Relaxed structures from a DFT study of Pt on Si's site at the 90° Shockley partial in Si (Fd-3m)

They can include metastable forms and reference structures, such as a clean host or a free molecule. Learned potentials proposed many of the starting structures, and made any amorphous part.

The defect in the dipole's cell (PtSi575), relaxed in r2SCAN:
576
Lattice="18.8602 -18.9094 0.0129 21.0645 18.9094 -0.0214 0 0 15.3992" pbc="T T T"
Si 19.646 -16.151 0.025
Si 21.832 -15.347 0.022
Si 15.065 -13.013 0.016
Si 21.738 -12.989 0.015
Si 17.286 -12.208 0.016
Si 23.923 -12.157 0.013
Si 10.542 -9.888 0.009
Si 17.258 -9.844 0.012
Si 23.9 -9.814 0.008
Si 19.485 -9.055 0.011
Si 19.519 -6.694 0.011
Si 26.133 -6.688 -0.001
Si 8.26 -5.887 0.009
Si 15.066 -5.906 0.005
Si 21.747 -5.901 0.007
Si 28.345 -5.917 0.021
Si 34.836 -3.658 0.006
Si 28.397 -3.568 0.026
Si 15.167 -3.538 0.003
Si 21.854 -3.542 0.006
Si 3.685 -2.756 0.021
Si 17.44 -2.761 0.004
Si 24.089 -2.748 -0.002
Si 17.736 -0.41 0.012
Si 1.09 0.395 0.036
Si 20.247 2.745 0.005
Si 34.072 2.666 0.036
Si 7.34 2.792 0.003
Si 13.74 2.895 0.016
Si 22.492 3.546 0.004
Si 36.258 3.537 0.021
Si 15.949 3.606 0.006
Si 16.01 5.941 0.009
Si 22.605 5.904 0.001
Si 31.593 6.613 -0.01
Si 18.221 6.708 0.002
Si 24.846 6.686 0.002
Si 11.642 9.069 -0.01
Si 18.247 9.053 0.006
Si 24.885 9.051 0.001
Si 13.847 9.831 0.025
Si 20.454 9.846 -0.002
Si 27.119 9.837 0.013
Si 20.425 12.201 -0.001
Si 27.1 12.21 0.001
Si 16.033 12.923 -0.003
Si 22.633 12.995 -0.004
Si 22.543 15.353 -0.004
Si 18.129 16.118 -0.001
Si 3.355 -0.397 0.084
Si 7.633 0.429 0.072
Si 13.83 12.165 0.059
Si 30.613 -2.837 0.15
Si 13.348 0.612 0.263
Si 31.196 -0.602 0.677
Si 11.134 0.617 1.255
Si 33.386 -0.622 1.69
Si 11.721 -3.431 1.804
Si 10.575 2.868 1.76
Si 18.42 -12.99 1.94
Si 25.023 -12.956 1.924
Si 13.89 -12.268 1.937
Si 20.628 -12.197 1.938
Si 13.889 -9.874 1.929
Si 20.597 -9.841 1.933
Si 27.187 -9.813 1.907
Si 9.429 -9.055 1.936
Si 16.129 -9.07 1.939
Si 29.404 -9.087 1.926
Si 22.805 -9.039 1.934
Si 29.402 -6.766 1.933
Si 16.165 -6.693 1.941
Si 22.836 -6.689 1.931
Si 9.435 -6.647 1.927
Si 18.413 -5.911 1.937
Si 25.052 -5.903 1.925
Si 11.687 -5.833 1.867
Si 25.146 -3.551 1.924
Si 18.519 -3.547 1.939
Si 33.766 -2.912 1.942
Si 20.771 -2.753 1.929
Si 14.057 -2.706 1.907
Si 21.044 -0.401 1.912
Si 27.621 -0.418 1.876
Si 23.314 0.391 1.861
Si 37.734 0.398 1.934
Si 23.612 2.74 1.91
Si 30.372 2.653 1.931
Si 4.078 2.762 1.938
Si 16.96 2.754 1.936
Si 32.735 3.365 1.916
Si 19.185 3.544 1.933
Si 25.905 3.499 1.904
Si 6.228 3.611 1.907
Si 12.708 3.732 1.921
Si 32.715 5.781 1.913
Si 19.29 5.899 1.928
Si 25.976 5.871 1.912
Si 12.729 6.04 1.93
Si 28.24 6.617 1.941
Si 14.944 6.742 1.934
Si 21.513 6.697 1.926
Si 8.341 6.773 1.862
Si 28.263 9.021 1.925
Si 14.95 9.07 1.946
Si 21.552 9.056 1.926
Si 17.153 9.84 1.932
Si 23.775 9.848 1.924
Si 17.124 12.18 1.936
Si 23.756 12.212 1.924
Si 19.315 12.982 1.927
Si 25.979 13.011 1.926
Si 19.226 15.331 1.926
Si 21.408 16.141 1.922
Si 21.1 18.499 1.938
Si 16.343 -16.153 1.96
Si 18.537 -15.346 1.955
Si 31.594 -6 2.019
Si 4.837 -3.532 1.951
Si 27.363 -2.775 1.953
Si 7.061 -2.707 1.957
Si 14.528 -0.376 2.009
Si 4.485 0.416 2.003
Si 16.745 0.399 1.96
Si 31.581 -3.672 2.092
Si 6.797 -0.339 2.108
Si 29.823 0.35 2.302
Si 11.233 -0.344 3.462
Si 34.272 0.333 3.699
Si 9.467 3.687 3.695
Si 26.089 -9.063 3.839
Si 12.774 -9.04 3.846
Si 26.095 -6.735 3.85
Si 12.792 -6.639 3.824
Si 24.08 -2.755 3.846
Si 10.662 -2.653 3.753
Si 24.3 -0.401 3.819
Si 36.581 -0.422 3.798
Si 26.519 0.375 3.769
Si 33.979 2.697 3.832
Si 13.679 2.782 3.826
Si 22.519 3.54 3.839
Si 36.206 3.525 3.842
Si 22.622 5.903 3.842
Si 9.447 6.012 3.765
Si 31.606 6.622 3.848
Si 24.868 6.685 3.837
Si 24.907 9.06 3.84
Si 27.149 9.854 3.845
Si 27.148 12.249 3.841
Si 22.622 12.986 3.846
Si 22.527 15.342 3.846
Si 18.116 16.14 3.845
Si 19.655 -16.146 3.88
Si 21.838 -15.34 3.876
Si 15.06 -13.018 3.86
Si 21.733 -12.99 3.864
Si 17.284 -12.218 3.863
Si 23.925 -12.19 3.858
Si 10.546 -9.881 3.859
Si 17.26 -9.853 3.86
Si 23.89 -9.847 3.856
Si 19.486 -9.062 3.859
Si 19.522 -6.702 3.857
Si 28.31 -6.029 3.855
Si 15.054 -5.875 3.864
Si 21.747 -5.904 3.855
Si 8.325 -5.811 3.861
Si 28.336 -3.72 3.862
Si 34.827 -3.62 3.894
Si 15.128 -3.497 3.869
Si 21.853 -3.548 3.85
Si 8.314 -3.393 3.853
Si 3.661 -2.763 3.866
Si 17.422 -2.746 3.866
Si 3.344 -0.403 3.875
Si 17.722 -0.396 3.921
Si 1.115 0.406 3.856
Si 13.429 0.423 3.9
Si 19.994 0.394 3.871
Si 20.268 2.745 3.851
Si 26.985 2.704 3.858
Si 7.295 2.894 3.859
Si 29.325 3.421 3.931
Si 15.894 3.554 3.855
Si 29.351 5.817 3.896
Si 15.985 5.907 3.858
Si 18.201 6.685 3.851
Si 11.639 6.779 3.852
Si 18.235 9.033 3.852
Si 11.635 9.099 3.859
Si 13.852 9.824 3.878
Si 20.442 9.836 3.851
Si 13.839 12.149 3.912
Si 20.416 12.191 3.851
Si 16.024 12.949 3.868
Si 30.47 -2.856 4.027
Si 7.707 0.604 4.124
Si 29.915 -0.601 4.525
Si 9.91 0.608 5.124
Si 27.7 -0.6 5.522
Si 10.444 2.853 5.628
Si 11.712 -3.44 5.738
Si 33.421 -0.432 5.728
Si 37.706 0.393 5.716
Si 8.354 6.754 5.715
Si 21.111 18.509 5.75
Si 16.294 -16.159 5.796
Si 18.504 -15.359 5.798
Si 18.409 -13 5.793
Si 25.021 -12.94 5.798
Si 13.936 -12.214 5.786
Si 20.619 -12.208 5.791
Si 20.586 -9.852 5.787
Si 13.913 -9.838 5.771
Si 27.193 -9.822 5.761
Si 9.429 -9.056 5.786
Si 16.148 -9.053 5.783
Si 22.795 -9.057 5.781
Si 29.398 -9.056 5.795
Si 9.435 -6.653 5.784
Si 16.181 -6.685 5.778
Si 22.819 -6.71 5.782
Si 29.397 -6.733 5.804
Si 31.601 -5.989 5.847
Si 18.426 -5.908 5.781
Si 25.03 -5.936 5.776
Si 11.682 -5.838 5.763
Si 25.095 -3.6 5.777
Si 4.824 -3.55 5.778
Si 18.535 -3.549 5.779
Si 27.305 -2.884 5.768
Si 20.786 -2.752 5.778
Si 33.71 -2.795 5.791
Si 7.034 -2.711 5.771
Si 14.018 -2.699 5.818
Si 21.067 -0.402 5.788
Si 4.327 0.41 5.826
Si 16.587 0.404 5.844
Si 23.307 0.404 5.768
Si 16.946 2.748 5.78
Si 4.083 2.774 5.788
Si 23.599 2.753 5.773
Si 19.179 3.536 5.769
Si 25.876 3.53 5.768
Si 32.854 3.502 5.795
Si 6.238 3.633 5.804
Si 12.655 3.587 5.754
Si 12.698 5.933 5.762
Si 19.288 5.894 5.772
Si 25.966 5.895 5.77
Si 32.778 5.875 5.776
Si 14.909 6.7 5.783
Si 21.514 6.688 5.766
Si 28.223 6.662 5.793
Si 14.932 9.041 5.8
Si 21.552 9.047 5.769
Si 28.255 9.048 5.778
Si 17.143 9.812 5.777
Si 23.776 9.837 5.765
Si 17.124 12.152 5.776
Si 23.752 12.201 5.765
Si 19.307 12.985 5.773
Si 25.973 12.997 5.763
Si 19.222 15.342 5.771
Si 21.409 16.146 5.77
Si 31.579 -3.665 5.905
Si 6.534 -0.375 5.885
Si 14.264 -0.337 5.946
Si 30.628 2.683 5.885
Si 31.234 0.378 6.183
Si 9.818 -0.375 7.309
Si 26.782 0.342 7.543
Si 10.412 -2.684 7.596
Si 24.458 -0.406 7.639
Si 34.521 0.369 7.616
Si 9.465 3.679 7.588
Si 9.439 6.003 7.642
Si 19.64 -16.151 7.723
Si 21.829 -15.346 7.722
Si 15.064 -13.004 7.72
Si 21.736 -12.989 7.716
Si 17.287 -12.207 7.72
Si 23.921 -12.157 7.714
Si 10.546 -9.873 7.717
Si 17.259 -9.841 7.715
Si 23.898 -9.815 7.709
Si 12.782 -9.06 7.699
Si 19.486 -9.054 7.713
Si 26.106 -9.031 7.686
Si 12.814 -6.674 7.675
Si 19.52 -6.693 7.712
Si 26.13 -6.69 7.701
Si 8.262 -5.889 7.709
Si 15.07 -5.901 7.706
Si 21.749 -5.9 7.709
Si 28.342 -5.919 7.725
Si 28.389 -3.572 7.734
Si 34.815 -3.639 7.688
Si 8.19 -3.514 7.699
Si 15.169 -3.534 7.704
Si 21.857 -3.541 7.708
Si 3.686 -2.756 7.718
Si 17.443 -2.759 7.704
Si 24.093 -2.748 7.701
Si 17.738 -0.409 7.711
Si 36.731 -0.415 7.671
Si 1.091 0.397 7.733
Si 19.977 0.395 7.692
Si 20.247 2.745 7.696
Si 27.017 2.704 7.664
Si 34 2.7 7.735
Si 7.342 2.792 7.703
Si 13.74 2.895 7.715
Si 22.491 3.545 7.689
Si 36.215 3.541 7.717
Si 15.948 3.605 7.703
Si 29.351 5.838 7.712
Si 16.009 5.941 7.707
Si 22.605 5.903 7.694
Si 31.604 6.635 7.702
Si 11.643 6.747 7.683
Si 18.221 6.707 7.699
Si 24.846 6.686 7.69
Si 11.64 9.071 7.692
Si 18.247 9.051 7.702
Si 24.886 9.051 7.693
Si 13.845 9.834 7.726
Si 20.454 9.847 7.694
Si 27.119 9.841 7.697
Si 20.425 12.202 7.695
Si 27.101 12.212 7.692
Si 16.024 12.937 7.69
Si 22.633 12.996 7.692
Si 22.543 15.354 7.693
Si 18.11 16.13 7.693
Si 3.356 -0.397 7.782
Si 7.635 0.429 7.772
Si 29.325 3.445 7.767
Si 13.825 12.169 7.761
Si 30.602 -2.835 7.869
Si 13.348 0.611 7.962
Si 31.136 -0.589 8.381
Si 11.135 0.617 8.955
Si 33.349 -0.618 9.371
Si 11.721 -3.431 9.506
Si 10.577 2.868 9.459
Si 16.323 -16.156 9.65
Si 18.417 -12.993 9.643
Si 25.024 -12.955 9.624
Si 13.885 -12.269 9.644
Si 20.626 -12.198 9.64
Si 13.887 -9.875 9.633
Si 20.596 -9.842 9.635
Si 27.187 -9.811 9.608
Si 9.428 -9.053 9.644
Si 16.127 -9.071 9.641
Si 29.404 -9.083 9.628
Si 22.805 -9.039 9.636
Si 29.403 -6.761 9.637
Si 16.165 -6.693 9.642
Si 22.837 -6.688 9.633
Si 9.436 -6.646 9.631
Si 18.412 -5.911 9.638
Si 25.053 -5.901 9.627
Si 11.687 -5.832 9.57
Si 4.838 -3.533 9.647
Si 18.518 -3.547 9.64
Si 25.147 -3.549 9.63
Si 33.758 -2.906 9.631
Si 20.77 -2.753 9.629
Si 14.058 -2.706 9.608
Si 21.046 -0.401 9.611
Si 27.617 -0.412 9.595
Si 23.318 0.391 9.562
Si 37.722 0.397 9.617
Si 23.589 2.743 9.601
Si 4.079 2.762 9.635
Si 16.959 2.754 9.633
Si 19.184 3.544 9.626
Si 25.866 3.508 9.584
Si 6.229 3.611 9.606
Si 12.71 3.731 9.621
Si 32.707 5.786 9.63
Si 19.29 5.898 9.624
Si 25.963 5.882 9.604
Si 12.731 6.039 9.63
Si 14.945 6.741 9.633
Si 21.513 6.697 9.62
Si 28.216 6.666 9.624
Si 8.341 6.774 9.563
Si 14.952 9.069 9.644
Si 21.552 9.056 9.622
Si 28.251 9.052 9.619
Si 17.154 9.841 9.626
Si 23.775 9.849 9.618
Si 17.123 12.182 9.624
Si 23.756 12.213 9.62
Si 19.314 12.983 9.621
Si 25.979 13.012 9.621
Si 19.222 15.333 9.614
Si 21.405 16.141 9.616
Si 21.093 18.5 9.628
Si 18.523 -15.348 9.65
Si 31.594 -5.995 9.727
Si 27.364 -2.768 9.661
Si 7.062 -2.707 9.656
Si 14.528 -0.376 9.708
Si 4.486 0.415 9.702
Si 16.745 0.399 9.659
Si 32.712 3.371 9.664
Si 31.577 -3.667 9.805
Si 6.798 -0.339 9.807
Si 30.346 2.68 9.815
Si 29.809 0.364 10.05
Si 11.234 -0.343 11.162
Si 34.279 0.302 11.385
Si 9.468 3.686 11.395
Si 26.096 -9.052 11.54
Si 12.789 -6.646 11.527
Si 24.077 -2.752 11.548
Si 10.661 -2.651 11.453
Si 24.302 -0.398 11.524
Si 36.589 -0.432 11.488
Si 1.113 0.404 11.548
Si 26.519 0.39 11.485
Si 20.258 2.746 11.549
Si 26.912 2.738 11.546
Si 33.986 2.655 11.544
Si 13.682 2.783 11.527
Si 22.503 3.543 11.534
Si 22.615 5.906 11.54
Si 9.448 6.012 11.464
Si 18.203 6.685 11.549
Si 24.858 6.692 11.533
Si 18.236 9.034 11.548
Si 24.902 9.066 11.539
Si 20.444 9.835 11.548
Si 27.14 9.87 11.545
Si 20.417 12.19 11.546
Si 27.143 12.259 11.542
Si 22.622 12.985 11.544
Si 22.525 15.34 11.541
Si 18.125 16.133 11.54
Si 19.654 -16.147 11.571
Si 21.838 -15.339 11.571
Si 15.051 -13.034 11.564
Si 21.736 -12.988 11.564
Si 17.277 -12.226 11.567
Si 23.928 -12.186 11.558
Si 10.539 -9.897 11.569
Si 17.256 -9.86 11.561
Si 23.896 -9.84 11.556
Si 12.766 -9.051 11.55
Si 19.482 -9.065 11.56
Si 19.519 -6.705 11.557
Si 26.108 -6.719 11.551
Si 28.325 -6.002 11.559
Si 15.05 -5.88 11.564
Si 21.745 -5.904 11.556
Si 8.323 -5.807 11.562
Si 28.361 -3.683 11.571
Si 34.837 -3.631 11.575
Si 15.126 -3.501 11.57
Si 21.85 -3.549 11.551
Si 8.313 -3.391 11.554
Si 3.66 -2.766 11.564
Si 17.419 -2.748 11.565
Si 3.343 -0.405 11.571
Si 17.72 -0.397 11.62
Si 13.43 0.424 11.6
Si 19.991 0.393 11.569
Si 7.295 2.894 11.557
Si 36.209 3.511 11.551
Si 15.897 3.554 11.555
Si 15.987 5.907 11.557
Si 29.295 5.876 11.579
Si 31.579 6.598 11.563
Si 11.64 6.778 11.551
Si 11.637 9.098 11.558
Si 13.855 9.82 11.577
Si 13.844 12.143 11.609
Si 16.029 12.941 11.559
Si 30.497 -2.802 11.746
Si 29.181 3.519 11.747
Si 7.706 0.604 11.824
Si 29.963 -0.507 12.293
Si 9.909 0.608 12.824
Si 27.723 -0.569 13.239
Si 10.444 2.853 13.327
Si 11.711 -3.44 13.438
Si 33.504 -0.501 13.437
Si 37.713 0.384 13.412
Si 8.355 6.754 13.414
Si 21.117 18.506 13.446
Si 16.313 -16.167 13.495
Si 18.517 -15.361 13.495
Si 18.412 -13.002 13.492
Si 25.023 -12.94 13.496
Si 13.89 -12.28 13.486
Si 20.621 -12.207 13.49
Si 13.887 -9.883 13.471
Si 20.588 -9.851 13.486
Si 27.195 -9.821 13.459
Si 9.423 -9.055 13.487
Si 16.129 -9.079 13.482
Si 22.797 -9.054 13.48
Si 29.4 -9.056 13.493
Si 9.433 -6.652 13.484
Si 16.169 -6.703 13.478
Si 22.822 -6.707 13.481
Si 29.402 -6.732 13.502
Si 31.607 -5.993 13.541
Si 18.416 -5.918 13.48
Si 25.034 -5.929 13.475
Si 11.679 -5.839 13.463
Si 18.527 -3.557 13.478
Si 25.103 -3.591 13.476
Si 4.821 -3.55 13.48
Si 27.311 -2.858 13.469
Si 20.778 -2.756 13.477
Si 33.749 -2.845 13.498
Si 7.031 -2.71 13.471
Si 14.017 -2.7 13.517
Si 21.058 -0.406 13.487
Si 4.323 0.409 13.523
Si 16.586 0.405 13.544
Si 23.296 0.402 13.468
Pt 30.566 2.584 13.46
Si 16.947 2.748 13.483
Si 4.082 2.773 13.485
Si 23.566 2.754 13.474
Si 32.82 3.313 13.539
Si 19.181 3.537 13.473
Si 25.824 3.542 13.468
Si 6.237 3.633 13.501
Si 12.656 3.586 13.453
Si 32.715 5.749 13.48
Si 12.7 5.932 13.461
Si 19.288 5.896 13.474
Si 25.948 5.907 13.471
Si 14.912 6.698 13.483
Si 21.514 6.688 13.469
Si 28.198 6.695 13.495
Si 14.935 9.038 13.499
Si 21.551 9.048 13.471
Si 28.242 9.07 13.482
Si 17.145 9.811 13.476
Si 23.775 9.837 13.468
Si 17.127 12.15 13.474
Si 23.75 12.201 13.467
Si 19.312 12.979 13.472
Si 25.971 12.996 13.468
Si 19.228 15.334 13.469
Si 21.413 16.143 13.468
Si 31.599 -3.667 13.599
Si 6.531 -0.374 13.584
Si 14.264 -0.337 13.646
Si 31.415 0.418 13.927
Si 9.816 -0.374 15.008
Si 26.765 0.349 15.24
Si 10.41 -2.684 15.295
Si 24.448 -0.406 15.337
Si 34.575 0.337 15.33
Si 26.995 2.71 15.335
Si 29.304 3.428 15.283
Si 9.463 3.679 15.286
Si 9.439 6.003 15.341
Si 12.776 -9.071 15.395
Si 26.108 -9.029 15.385
Si 12.811 -6.681 15.372
Si 8.188 -3.512 15.398
Si 36.773 -0.43 15.382
Si 19.974 0.395 15.392
Si 29.34 5.821 15.382
Si 11.643 6.745 15.381
